Relaxed structures from a DFT study of MeSO3H adsorbed on amorphous Si3N4 with 4.3 NH2 and 4.3 NH per nm²

They can include metastable forms and reference structures, such as a clean host or a free molecule. Learned potentials proposed many of the starting structures, and made any amorphous part.

A slab (CH32N46O3SSi31), relaxed in r2SCAN+rVV10 with the first 39 atoms held:
114
Lattice="10.7284 0 0 0.5929 10.8538 0 0 0 30" pbc="T T F"
H 2.188 4.547 5
H 5.754 2.33 5.18
H 10.494 4.261 5.169
H 3.997 7.335 5.398
H 6.981 8.052 5.417
H 3.483 2.948 5.589
H 6.258 10.457 5.727
H 5.228 4.859 5.786
Si 1.007 4.577 5.898
H 1.956 8.568 6.009
H 10.335 1.802 6.179
N 3.734 6.919 6.282
Si 5.192 1.868 6.478
N 3.711 2.662 6.536
N 8.811 6.255 6.483
H 2.967 10.382 6.474
N 5.474 0.144 6.553
H 8.732 0.884 6.606
H 11.187 8.916 6.608
N 0.959 6.191 6.706
Si 7.428 7.49 6.714
N 8.138 0.096 6.828
Si 4.791 5.75 6.882
Si 2.231 7.385 6.867
N 10.335 8.554 7.019
N 1.193 3.546 7.276
Si 10.277 6.88 7.401
N 3.258 10.443 7.433
Si 10.619 2.415 7.501
N 6.178 6.616 7.522
Si 6.697 0.455 7.707
N 6.376 2.136 7.84
Si 2.889 3.427 7.774
Si 9.291 9.658 7.783
Si 8.696 4.95 7.914
N 7.897 8.588 7.904
N 9.094 3.269 7.985
N 3.942 4.813 8.137
N 2.371 7.853 8.543
Si 2.259 0.793 8.615
N 0.538 1.142 8.568
Si 3.487 9.262 8.635
Si 7.494 3.031 8.842
N 9.808 5.957 8.789
N 7.276 4.744 8.894
N 3.081 2.26 8.991
N 4.979 8.628 9.006
Si 6.638 8.917 9.043
Si 6.425 6.207 9.217
N 7.102 10.53 9.345
N 9.64 10.519 9.318
Si 3.931 5.103 9.818
N 3.423 10.564 9.808
Si 10.521 0.262 9.903
Si 1.956 7.091 10.101
N 7.041 7.59 10.099
N 5.011 6.291 10.242
N 2.298 5.353 10.26
N 7.784 2.467 10.466
Si 10.022 5.766 10.456
Si 8.421 10.326 10.518
Si 3.677 2.442 10.604
N 4.638 3.799 10.6
Si 4.693 7.946 10.628
N 0.954 9.68 10.621
N 11.11 7.053 10.778
N 10.514 4.123 10.852
N 3.025 8.009 11.129
N 4.743 1.264 11.236
N 10.483 1.364 11.273
Si 9.41 2.759 11.294
Si 1.453 4.216 11.263
Si 4.372 10.704 11.266
N 8.951 8.853 11.387
H 5.063 4.044 11.489
N 8.729 6.03 11.531
Si 10.632 8.578 11.462
Si 6.447 1.774 11.56
N 2.231 2.702 11.551
Si 7.894 7.505 11.565
N 5.256 9.279 11.595
N 7.384 0.387 11.898
Si 2.131 9.369 11.856
Si 1.271 1.405 12.226
H 8.547 5.304 12.217
N 2.936 10.843 12.315
H 5.766 9.123 12.46
H 7.89 10.689 12.74
N 6.184 2.838 12.864
N 8.984 3.212 12.91
N 1.606 4.967 12.931
N 0.866 8.809 12.894
N 6.971 7.596 13.022
H 2.602 5.283 13.122
H 1.073 5.821 13.1
H 6.818 3.563 13.155
H 6.192 6.952 13.154
H 8.436 2.532 13.424
H 5.324 2.824 13.388
H 9.814 3.397 13.463
O 4.021 6.078 13.641
H 1.358 4.299 13.664
H 1.03 8.172 13.669
N 0.826 1.926 13.817
H 7.524 7.609 13.87
H 10.766 1.426 14.21
H 3.978 8.848 14.282
H 1.59 1.843 14.48
S 3.53 6.608 14.95
O 2.083 6.849 14.895
C 4.262 8.22 15.127
H 5.343 8.12 15.18
O 3.976 5.82 16.072
H 3.879 8.641 16.055

A slab (CH32N46O3SSi31), relaxed in r2SCAN+rVV10 with the first 39 atoms held:
114
Lattice="10.7284 0 0 0.5929 10.8538 0 0 0 30" pbc="T T F"
H 2.188 4.547 5
H 5.754 2.33 5.18
H 10.494 4.261 5.169
H 3.997 7.335 5.398
H 6.981 8.052 5.417
H 3.483 2.948 5.589
H 6.258 10.457 5.727
H 5.228 4.859 5.786
Si 1.007 4.577 5.898
H 1.956 8.568 6.009
H 10.335 1.802 6.179
N 3.734 6.919 6.282
Si 5.192 1.868 6.478
N 3.711 2.662 6.536
N 8.811 6.255 6.483
H 2.967 10.382 6.474
N 5.474 0.144 6.553
H 8.732 0.884 6.606
H 11.187 8.916 6.608
N 0.959 6.191 6.706
Si 7.428 7.49 6.714
N 8.138 0.096 6.828
Si 4.791 5.75 6.882
Si 2.231 7.385 6.867
N 10.335 8.554 7.019
N 1.193 3.546 7.276
Si 10.277 6.88 7.401
N 3.258 10.443 7.433
Si 10.619 2.415 7.501
N 6.178 6.616 7.522
Si 6.697 0.455 7.707
N 6.376 2.136 7.84
Si 2.889 3.427 7.774
Si 9.291 9.658 7.783
Si 8.696 4.95 7.914
N 7.897 8.588 7.904
N 9.094 3.269 7.985
N 3.942 4.813 8.137
N 2.371 7.853 8.543
Si 2.25 0.799 8.61
N 0.533 1.134 8.558
Si 3.476 9.256 8.634
Si 7.498 3.03 8.838
N 9.796 5.97 8.786
N 7.271 4.739 8.879
N 3.068 2.258 8.998
N 4.979 8.655 9.026
Si 6.646 8.913 9.039
Si 6.431 6.197 9.217
N 7.097 10.53 9.341
N 9.634 10.523 9.318
Si 3.917 5.091 9.823
N 3.381 10.562 9.83
Si 10.512 0.269 9.89
Si 1.959 7.049 10.094
N 7.025 7.592 10.102
N 2.283 5.334 10.25
N 5.013 6.274 10.229
Si 10.015 5.753 10.448
N 7.794 2.478 10.46
Si 8.412 10.343 10.522
Si 3.65 2.451 10.621
N 4.615 3.798 10.616
Si 4.742 7.922 10.626
N 0.96 9.682 10.601
N 10.517 4.122 10.808
N 11.105 7.055 10.767
N 3.053 7.965 11.127
N 4.759 1.272 11.194
Si 4.462 10.695 11.177
N 10.468 1.36 11.261
Si 9.419 2.795 11.283
Si 1.438 4.266 11.386
Si 10.616 8.579 11.431
N 8.942 8.862 11.365
H 5.081 3.992 11.502
N 8.685 6.006 11.489
Si 6.467 1.795 11.557
N 2.211 2.699 11.58
Si 7.896 7.505 11.579
N 5.288 9.269 11.595
Si 2.146 9.304 11.782
N 7.387 0.402 11.9
Si 1.214 1.452 12.218
H 8.639 5.359 12.27
N 2.973 10.804 12.303
H 5.535 9.19 12.576
H 7.773 10.712 12.73
N 6.17 2.903 12.818
N 9.052 3.218 12.922
N 0.88 8.824 12.859
N 1.41 4.918 12.979
H 1.288 5.916 13.07
N 7.083 7.523 13.071
H 6.952 3.427 13.184
H 3.225 10.697 13.313
H 9.893 3.554 13.388
H 8.68 2.46 13.482
H 5.529 2.575 13.538
H 6.772 6.675 13.514
H 2.122 4.59 13.616
H 0.967 8.205 13.651
H 6.968 8.335 13.663
N 0.843 1.717 13.855
H 0.149 1.11 14.269
O 6.304 10.324 14.279
H 1.644 1.798 14.471
O 4.268 1.415 14.66
O 3.935 10.025 14.774
S 4.533 0.011 14.97
C 5.498 10.786 16.703
H 5.788 0.539 16.89
H 5.684 9.748 16.969
H 4.051 0.32 17.254

A slab (CH32N46O3SSi31), relaxed in r2SCAN+rVV10 with the first 39 atoms held:
114
Lattice="10.7284 0 0 0.5929 10.8538 0 0 0 30" pbc="T T F"
H 2.188 4.547 5
H 5.754 2.33 5.18
H 10.494 4.261 5.169
H 3.997 7.335 5.398
H 6.981 8.052 5.417
H 3.483 2.948 5.589
H 6.258 10.457 5.727
H 5.228 4.859 5.786
Si 1.007 4.577 5.898
H 1.956 8.568 6.009
H 10.335 1.802 6.179
N 3.734 6.919 6.282
Si 5.192 1.868 6.478
N 3.711 2.662 6.536
N 8.811 6.255 6.483
H 2.967 10.382 6.474
N 5.474 0.144 6.553
H 8.732 0.884 6.606
H 11.187 8.916 6.608
N 0.959 6.191 6.706
Si 7.428 7.49 6.714
N 8.138 0.096 6.828
Si 4.791 5.75 6.882
Si 2.231 7.385 6.867
N 10.335 8.554 7.019
N 1.193 3.546 7.276
Si 10.277 6.88 7.401
N 3.258 10.443 7.433
Si 10.619 2.415 7.501
N 6.178 6.616 7.522
Si 6.697 0.455 7.707
N 6.376 2.136 7.84
Si 2.889 3.427 7.774
Si 9.291 9.658 7.783
Si 8.696 4.95 7.914
N 7.897 8.588 7.904
N 9.094 3.269 7.985
N 3.942 4.813 8.137
N 2.371 7.853 8.543
Si 2.255 0.79 8.622
N 0.535 1.14 8.565
Si 3.491 9.257 8.625
Si 7.494 3.031 8.844
N 9.803 5.954 8.785
N 7.273 4.744 8.885
N 3.079 2.251 8.99
N 4.982 8.63 9.003
Si 6.642 8.921 9.04
Si 6.429 6.202 9.219
N 7.097 10.536 9.338
N 9.639 10.519 9.319
Si 3.933 5.083 9.825
N 3.401 10.54 9.825
Si 10.499 0.306 9.903
Si 1.979 7.045 10.08
N 7.017 7.603 10.116
N 5.014 6.277 10.243
N 2.308 5.337 10.281
Si 10.029 5.74 10.449
N 7.781 2.474 10.462
Si 8.405 10.353 10.518
Si 3.649 2.443 10.619
N 4.636 3.781 10.598
Si 4.737 7.938 10.62
N 0.939 9.717 10.642
N 11.112 7.069 10.695
N 10.528 4.125 10.858
N 3.036 7.975 11.131
N 4.733 1.266 11.238
N 10.461 1.371 11.28
Si 9.413 2.789 11.309
Si 10.604 8.561 11.311
Si 4.378 10.712 11.279
Si 1.459 4.261 11.399
N 8.955 8.865 11.352
H 5.107 3.977 11.481
N 8.708 6.023 11.493
Si 6.45 1.774 11.556
N 2.214 2.688 11.562
Si 7.908 7.513 11.575
N 5.242 9.277 11.607
Si 2.191 9.374 11.755
N 7.351 0.374 11.893
Si 1.248 1.418 12.254
H 8.624 5.361 12.257
N 2.917 10.824 12.33
H 5.73 9.118 12.483
N 6.177 2.906 12.814
H 7.98 10.759 12.799
N 8.992 3.221 12.927
N 1.497 5.09 12.928
N 0.901 8.618 12.858
H 2.399 5.518 13.11
N 7.08 7.637 13.063
H 6.99 3.374 13.196
H 1.093 7.688 13.234
H 9.797 3.616 13.401
H 8.687 2.448 13.521
H 5.519 2.631 13.528
H 6.712 6.808 13.505
H 0.522 9.21 13.631
H 1.28 4.485 13.714
H 7.464 8.289 13.746
N 0.787 1.872 13.836
H 10.636 1.519 14.207
H 1.508 1.724 14.531
O 8.132 9.953 14.526
O 8.767 1.154 14.996
O 10.529 9.87 15.029
S 9.257 10.57 15.237
C 8.894 10.386 16.964
H 7.365 0.044 17.171
H 8.808 9.324 17.186
H 9.707 10.83 17.533

A slab (CH32N46O3SSi31), relaxed in r2SCAN+rVV10 with the first 39 atoms held:
114
Lattice="10.7284 0 0 0.5929 10.8538 0 0 0 30" pbc="T T F"
H 2.188 4.547 5
H 5.754 2.33 5.18
H 10.494 4.261 5.169
H 3.997 7.335 5.398
H 6.981 8.052 5.417
H 3.483 2.948 5.589
H 6.258 10.457 5.727
H 5.228 4.859 5.786
Si 1.007 4.577 5.898
H 1.956 8.568 6.009
H 10.335 1.802 6.179
N 3.734 6.919 6.282
Si 5.192 1.868 6.478
N 3.711 2.662 6.536
N 8.811 6.255 6.483
H 2.967 10.382 6.474
N 5.474 0.144 6.553
H 8.732 0.884 6.606
H 11.187 8.916 6.608
N 0.959 6.191 6.706
Si 7.428 7.49 6.714
N 8.138 0.096 6.828
Si 4.791 5.75 6.882
Si 2.231 7.385 6.867
N 10.335 8.554 7.019
N 1.193 3.546 7.276
Si 10.277 6.88 7.401
N 3.258 10.443 7.433
Si 10.619 2.415 7.501
N 6.178 6.616 7.522
Si 6.697 0.455 7.707
N 6.376 2.136 7.84
Si 2.889 3.427 7.774
Si 9.291 9.658 7.783
Si 8.696 4.95 7.914
N 7.897 8.588 7.904
N 9.094 3.269 7.985
N 3.942 4.813 8.137
N 2.371 7.853 8.543
Si 2.245 0.806 8.6
N 0.528 1.137 8.56
Si 3.458 9.267 8.643
Si 7.496 3.027 8.848
N 9.792 5.975 8.784
N 7.271 4.744 8.884
N 3.061 2.267 8.996
N 4.974 8.68 9.032
Si 6.635 8.934 9.007
Si 6.416 6.194 9.219
N 7.105 10.532 9.338
N 9.649 10.518 9.307
Si 3.908 5.07 9.824
N 3.377 10.571 9.8
Si 10.527 0.257 9.906
Si 1.994 7.07 10.123
N 4.998 6.256 10.217
N 6.903 7.655 10.173
N 2.297 5.342 10.28
Si 10.038 5.737 10.441
N 7.775 2.454 10.466
Si 8.435 10.314 10.501
Si 3.628 2.455 10.624
N 4.627 3.78 10.613
Si 4.794 7.913 10.604
N 0.962 9.655 10.604
N 10.524 4.106 10.802
N 0.402 7.031 10.773
N 4.716 1.247 11.182
N 3.1 8.018 11.152
N 10.457 1.343 11.277
Si 9.426 2.778 11.283
N 8.963 8.826 11.316
Si 4.27 10.773 11.255
Si 1.443 4.259 11.409
N 8.67 5.99 11.437
Si 10.634 8.55 11.421
Si 6.426 1.752 11.539
H 5.052 3.985 11.517
N 2.2 2.69 11.59
Si 7.916 7.495 11.583
N 5.213 9.315 11.749
H 6.191 9.621 11.787
N 7.262 0.291 11.864
Si 2.124 9.353 11.858
H 8.604 5.342 12.217
Si 1.235 1.4 12.259
N 2.896 10.829 12.31
N 6.163 2.825 12.835
H 4.99 9.133 12.771
H 7.928 10.765 12.804
N 9.034 3.234 12.908
N 0.844 8.796 12.872
N 1.428 4.955 12.977
H 1.517 5.954 13.077
N 7.129 7.575 13.072
H 6.931 3.388 13.169
H 9.866 3.576 13.383
H 6.567 6.83 13.45
H 8.637 2.502 13.486
H 5.58 2.45 13.579
H 1.882 4.457 13.726
H 0.902 8.197 13.681
H 7.144 8.392 13.675
N 0.787 1.787 13.868
H 10.715 1.28 14.222
O 4.803 9.278 14.435
H 1.559 1.647 14.512
O 7.062 10.172 14.536
O 4.562 0.849 14.566
S 5.656 10.381 14.917
C 5.604 10.265 16.686
H 5.976 9.287 16.98
H 4.571 10.393 17.004
H 5.638 0.2 17.096

A slab (CH32N46O3SSi31), relaxed in r2SCAN+rVV10 with the first 39 atoms held:
114
Lattice="10.7284 0 0 0.5929 10.8538 0 0 0 30" pbc="T T F"
H 2.188 4.547 5
H 5.754 2.33 5.18
H 10.494 4.261 5.169
H 3.997 7.335 5.398
H 6.981 8.052 5.417
H 3.483 2.948 5.589
H 6.258 10.457 5.727
H 5.228 4.859 5.786
Si 1.007 4.577 5.898
H 1.956 8.568 6.009
H 10.335 1.802 6.179
N 3.734 6.919 6.282
Si 5.192 1.868 6.478
N 3.711 2.662 6.536
N 8.811 6.255 6.483
H 2.967 10.382 6.474
N 5.474 0.144 6.553
H 8.732 0.884 6.606
H 11.187 8.916 6.608
N 0.959 6.191 6.706
Si 7.428 7.49 6.714
N 8.138 0.096 6.828
Si 4.791 5.75 6.882
Si 2.231 7.385 6.867
N 10.335 8.554 7.019
N 1.193 3.546 7.276
Si 10.277 6.88 7.401
N 3.258 10.443 7.433
Si 10.619 2.415 7.501
N 6.178 6.616 7.522
Si 6.697 0.455 7.707
N 6.376 2.136 7.84
Si 2.889 3.427 7.774
Si 9.291 9.658 7.783
Si 8.696 4.95 7.914
N 7.897 8.588 7.904
N 9.094 3.269 7.985
N 3.942 4.813 8.137
N 2.371 7.853 8.543
Si 2.245 0.806 8.6
N 0.528 1.137 8.56
Si 3.458 9.267 8.643
Si 7.496 3.027 8.848
N 9.792 5.974 8.785
N 7.271 4.744 8.884
N 3.062 2.267 8.995
N 4.974 8.681 9.032
Si 6.635 8.934 9.008
Si 6.415 6.194 9.219
N 7.105 10.532 9.338
N 9.65 10.519 9.306
Si 3.908 5.07 9.824
N 3.377 10.571 9.8
Si 10.527 0.257 9.906
Si 1.994 7.071 10.123
N 4.998 6.257 10.217
N 6.902 7.655 10.174
N 2.297 5.343 10.28
Si 10.038 5.737 10.442
N 7.775 2.455 10.466
Si 8.436 10.314 10.5
Si 3.628 2.454 10.623
N 4.627 3.78 10.613
Si 4.795 7.913 10.604
N 0.962 9.655 10.605
N 10.524 4.106 10.805
N 0.402 7.032 10.771
N 4.715 1.246 11.181
N 3.1 8.019 11.152
N 10.457 1.343 11.277
Si 9.426 2.778 11.284
N 8.963 8.827 11.315
Si 4.269 10.773 11.255
Si 1.445 4.26 11.409
N 8.67 5.991 11.438
Si 10.635 8.55 11.42
Si 6.425 1.752 11.539
H 5.049 3.986 11.517
N 2.199 2.689 11.586
Si 7.916 7.496 11.584
N 5.213 9.315 11.75
H 6.191 9.624 11.786
N 7.261 0.29 11.863
Si 2.123 9.353 11.859
H 8.604 5.343 12.218
Si 1.236 1.401 12.258
N 2.895 10.829 12.311
N 6.162 2.824 12.835
H 4.992 9.134 12.772
H 7.932 10.768 12.804
N 9.031 3.231 12.909
N 0.844 8.795 12.872
N 1.441 4.961 12.974
H 1.57 5.955 13.079
N 7.133 7.579 13.073
H 6.928 3.39 13.17
H 9.862 3.571 13.388
H 8.63 2.499 13.483
H 6.568 6.837 13.454
H 5.577 2.449 13.578
H 1.844 4.44 13.736
H 0.902 8.193 13.678
H 7.146 8.399 13.674
N 0.791 1.795 13.866
H 10.716 1.294 14.223
O 4.804 9.28 14.439
H 1.564 1.653 14.509
O 7.061 10.179 14.538
O 4.558 0.852 14.559
S 5.655 10.387 14.917
C 5.601 10.283 16.687
H 5.975 9.308 16.99
H 4.569 10.414 17.004
H 5.635 0.222 17.09

A slab (CH32N46O3SSi31), relaxed in r2SCAN+rVV10 with the first 39 atoms held:
114
Lattice="10.7284 0 0 0.5929 10.8538 0 0 0 30" pbc="T T F"
H 2.188 4.547 5
H 5.754 2.33 5.18
H 10.494 4.261 5.169
H 3.997 7.335 5.398
H 6.981 8.052 5.417
H 3.483 2.948 5.589
H 6.258 10.457 5.727
H 5.228 4.859 5.786
Si 1.007 4.577 5.898
H 1.956 8.568 6.009
H 10.335 1.802 6.179
N 3.734 6.919 6.282
Si 5.192 1.868 6.478
N 3.711 2.662 6.536
N 8.811 6.255 6.483
H 2.967 10.382 6.474
N 5.474 0.144 6.553
H 8.732 0.884 6.606
H 11.187 8.916 6.608
N 0.959 6.191 6.706
Si 7.428 7.49 6.714
N 8.138 0.096 6.828
Si 4.791 5.75 6.882
Si 2.231 7.385 6.867
N 10.335 8.554 7.019
N 1.193 3.546 7.276
Si 10.277 6.88 7.401
N 3.258 10.443 7.433
Si 10.619 2.415 7.501
N 6.178 6.616 7.522
Si 6.697 0.455 7.707
N 6.376 2.136 7.84
Si 2.889 3.427 7.774
Si 9.291 9.658 7.783
Si 8.696 4.95 7.914
N 7.897 8.588 7.904
N 9.094 3.269 7.985
N 3.942 4.813 8.137
N 2.371 7.853 8.543
N 0.536 1.131 8.544
Si 2.257 0.793 8.615
Si 3.49 9.256 8.627
Si 7.496 3.03 8.844
N 9.796 5.976 8.788
N 7.278 4.745 8.9
N 3.068 2.26 9.003
N 4.987 8.651 9.034
Si 6.648 8.913 9.04
Si 6.418 6.202 9.22
N 7.096 10.53 9.344
N 9.638 10.529 9.316
Si 3.918 5.083 9.828
N 3.403 10.545 9.811
Si 10.512 0.3 9.889
Si 1.98 7.04 10.095
N 7.015 7.597 10.114
N 4.998 6.282 10.225
N 2.292 5.325 10.292
Si 10.023 5.754 10.449
N 7.792 2.459 10.463
Si 8.412 10.35 10.511
Si 3.643 2.45 10.635
N 4.633 3.786 10.606
Si 4.735 7.936 10.64
N 0.933 9.701 10.617
N 10.502 4.122 10.792
N 0.393 7.061 10.753
N 3.034 7.98 11.123
N 4.746 1.266 11.223
N 10.498 1.376 11.25
Si 9.441 2.771 11.277
Si 10.597 8.568 11.34
Si 4.401 10.701 11.252
Si 1.414 4.239 11.407
N 8.937 8.858 11.354
H 5.093 4.013 11.485
Si 6.455 1.778 11.553
N 2.215 2.702 11.603
N 8.761 6.06 11.553
Si 7.864 7.506 11.596
N 5.252 9.257 11.674
Si 2.202 9.384 11.723
N 7.389 0.392 11.907
H 8.466 5.28 12.128
Si 1.279 1.378 12.273
N 2.95 10.818 12.287
H 5.053 9.081 12.67
H 7.793 10.652 12.704
N 6.202 2.887 12.826
N 9.077 3.196 12.921
N 0.898 8.728 12.876
N 1.229 4.831 13.015
H 0.676 5.673 13.114
N 7.018 7.376 13.055
H 6.994 3.379 13.216
H 9.852 3.709 13.336
H 1.248 7.94 13.45
H 8.836 2.416 13.523
H 5.46 2.715 13.486
H 6.302 7.942 13.482
H 0.654 9.47 13.537
H 2.064 4.967 13.574
H 7.321 6.655 13.691
N 0.811 1.407 13.905
H 0.404 2.207 14.358
O 4.604 8.595 14.412
H 1.397 0.863 14.529
O 2.601 7.191 14.49
S 3.329 8.321 15.091
O 2.492 9.503 15.252
H 4.397 6.896 16.638
C 3.779 7.787 16.724
H 4.331 8.591 17.206
H 2.867 7.567 17.274

A slab (CH32N46O3SSi31), relaxed in r2SCAN+rVV10 with the first 39 atoms held:
114
Lattice="10.7284 0 0 0.5929 10.8538 0 0 0 30" pbc="T T F"
H 2.188 4.547 5
H 5.754 2.33 5.18
H 10.494 4.261 5.169
H 3.997 7.335 5.398
H 6.981 8.052 5.417
H 3.483 2.948 5.589
H 6.258 10.457 5.727
H 5.228 4.859 5.786
Si 1.007 4.577 5.898
H 1.956 8.568 6.009
H 10.335 1.802 6.179
N 3.734 6.919 6.282
Si 5.192 1.868 6.478
N 3.711 2.662 6.536
N 8.811 6.255 6.483
H 2.967 10.382 6.474
N 5.474 0.144 6.553
H 8.732 0.884 6.606
H 11.187 8.916 6.608
N 0.959 6.191 6.706
Si 7.428 7.49 6.714
N 8.138 0.096 6.828
Si 4.791 5.75 6.882
Si 2.231 7.385 6.867
N 10.335 8.554 7.019
N 1.193 3.546 7.276
Si 10.277 6.88 7.401
N 3.258 10.443 7.433
Si 10.619 2.415 7.501
N 6.178 6.616 7.522
Si 6.697 0.455 7.707
N 6.376 2.136 7.84
Si 2.889 3.427 7.774
Si 9.291 9.658 7.783
Si 8.696 4.95 7.914
N 7.897 8.588 7.904
N 9.094 3.269 7.985
N 3.942 4.813 8.137
N 2.371 7.853 8.543
Si 2.259 0.798 8.61
N 0.539 1.137 8.558
Si 3.479 9.264 8.637
Si 7.496 3.03 8.835
N 9.798 5.965 8.788
N 7.275 4.742 8.896
N 3.072 2.264 8.998
N 4.982 8.656 9.042
Si 6.646 8.914 9.039
Si 6.418 6.201 9.219
N 7.105 10.528 9.346
N 9.651 10.526 9.308
Si 3.914 5.093 9.823
N 3.412 10.566 9.805
Si 10.533 0.259 9.896
Si 1.962 7.067 10.108
N 7.024 7.592 10.104
N 5.002 6.284 10.238
N 2.288 5.34 10.274
N 7.785 2.453 10.452
Si 10.029 5.748 10.451
Si 8.434 10.338 10.503
Si 3.652 2.445 10.621
N 4.629 3.79 10.599
Si 4.706 7.94 10.636
N 0.967 9.673 10.617
N 10.51 4.104 10.802
N 11.108 7.05 10.764
N 4.742 1.255 11.22
N 3.032 7.985 11.152
N 10.486 1.351 11.265
Si 9.432 2.763 11.263
N 8.954 8.858 11.339
Si 4.372 10.696 11.251
Si 1.441 4.249 11.379
Si 10.63 8.573 11.427
Si 6.45 1.761 11.53
H 5.098 4.011 11.472
N 8.741 6.038 11.539
N 2.223 2.696 11.589
Si 7.904 7.512 11.554
N 5.252 9.256 11.679
N 7.402 0.391 11.897
Si 2.138 9.355 11.861
Si 1.271 1.387 12.228
H 8.498 5.278 12.165
N 2.949 10.824 12.315
H 5.027 9.05 12.652
H 7.824 10.65 12.695
N 6.176 2.857 12.82
N 9 3.187 12.898
N 0.843 8.814 12.883
N 1.501 4.959 12.954
H 1.036 5.848 13.081
N 7.049 7.452 13.054
H 6.92 3.416 13.21
H 8.601 2.407 13.41
H 5.393 2.7 13.433
H 9.836 3.462 13.404
H 3.558 5.512 13.375
H 5.317 5.996 13.438
H 6.657 8.296 13.438
H 1.298 4.336 13.725
H 0.945 8.185 13.665
N 0.78 1.796 13.839
H 7.564 6.973 13.782
C 4.433 5.703 14.008
H 10.709 1.257 14.151
O 3.986 8.264 14.277
H 1.524 1.639 14.509
H 4.622 4.842 14.647
S 3.991 7.049 15.036
O 2.861 6.708 15.85
O 5.269 7.175 16.017
H 5.022 6.78 16.864

A slab (CH32N46O3SSi31), relaxed in r2SCAN+rVV10 with the first 39 atoms held:
114
Lattice="10.7284 0 0 0.5929 10.8538 0 0 0 30" pbc="T T F"
H 2.188 4.547 5
H 5.754 2.33 5.18
H 10.494 4.261 5.169
H 3.997 7.335 5.398
H 6.981 8.052 5.417
H 3.483 2.948 5.589
H 6.258 10.457 5.727
H 5.228 4.859 5.786
Si 1.007 4.577 5.898
H 1.956 8.568 6.009
H 10.335 1.802 6.179
N 3.734 6.919 6.282
Si 5.192 1.868 6.478
N 3.711 2.662 6.536
N 8.811 6.255 6.483
H 2.967 10.382 6.474
N 5.474 0.144 6.553
H 8.732 0.884 6.606
H 11.187 8.916 6.608
N 0.959 6.191 6.706
Si 7.428 7.49 6.714
N 8.138 0.096 6.828
Si 4.791 5.75 6.882
Si 2.231 7.385 6.867
N 10.335 8.554 7.019
N 1.193 3.546 7.276
Si 10.277 6.88 7.401
N 3.258 10.443 7.433
Si 10.619 2.415 7.501
N 6.178 6.616 7.522
Si 6.697 0.455 7.707
N 6.376 2.136 7.84
Si 2.889 3.427 7.774
Si 9.291 9.658 7.783
Si 8.696 4.95 7.914
N 7.897 8.588 7.904
N 9.094 3.269 7.985
N 3.942 4.813 8.137
N 2.371 7.853 8.543
Si 2.264 0.796 8.618
N 0.542 1.141 8.561
Si 3.485 9.26 8.629
Si 7.495 3.03 8.841
N 9.799 5.965 8.784
N 7.274 4.742 8.892
N 3.076 2.266 9.005
N 4.979 8.626 8.996
Si 6.636 8.919 9.036
Si 6.422 6.2 9.217
N 7.101 10.531 9.341
N 9.645 10.528 9.309
Si 3.918 5.093 9.822
N 3.426 10.557 9.809
Si 10.523 0.276 9.896
Si 1.968 7.065 10.1
N 7.021 7.597 10.11
N 5.008 6.281 10.243
N 2.295 5.342 10.271
Si 10.036 5.742 10.442
N 7.784 2.463 10.461
Si 8.426 10.335 10.502
Si 3.655 2.45 10.631
N 4.639 3.796 10.613
Si 4.712 7.942 10.614
N 0.963 9.686 10.601
N 10.528 4.111 10.808
N 0.385 7.049 10.759
N 3.036 7.997 11.135
N 4.74 1.264 11.237
N 10.482 1.363 11.27
Si 9.428 2.78 11.276
Si 4.376 10.705 11.267
Si 1.452 4.262 11.392
Si 10.64 8.576 11.407
N 8.967 8.86 11.353
H 5.039 4.07 11.504
N 8.729 6.022 11.509
Si 7.928 7.51 11.544
Si 6.449 1.768 11.551
N 2.232 2.71 11.603
N 5.241 9.271 11.608
Si 2.143 9.373 11.824
N 7.378 0.375 11.885
Si 1.266 1.405 12.234
H 8.581 5.309 12.219
N 2.938 10.836 12.315
H 5.862 9.14 12.398
H 7.916 10.698 12.74
N 6.216 2.767 12.913
N 9.004 3.246 12.892
N 0.858 8.812 12.866
N 1.507 4.99 12.966
N 7.069 7.658 13.045
H 6.788 3.569 13.122
H 0.84 5.736 13.122
H 5.297 2.849 13.315
H 6.532 6.842 13.324
H 8.451 2.579 13.417
H 9.85 3.425 13.426
H 2.953 6.84 13.581
H 0.961 8.111 13.584
H 1.465 4.332 13.735
N 0.771 1.824 13.837
H 7.671 7.915 13.818
O 5.263 5.326 14.046
H 4.295 7.947 14.019
H 10.707 1.288 14.169
C 3.557 7.241 14.399
H 1.517 1.736 14.517
S 4.397 5.853 15.058
H 2.94 7.688 15.177
O 3.494 4.995 15.766
O 5.377 6.523 16.147
H 4.994 6.365 17.02
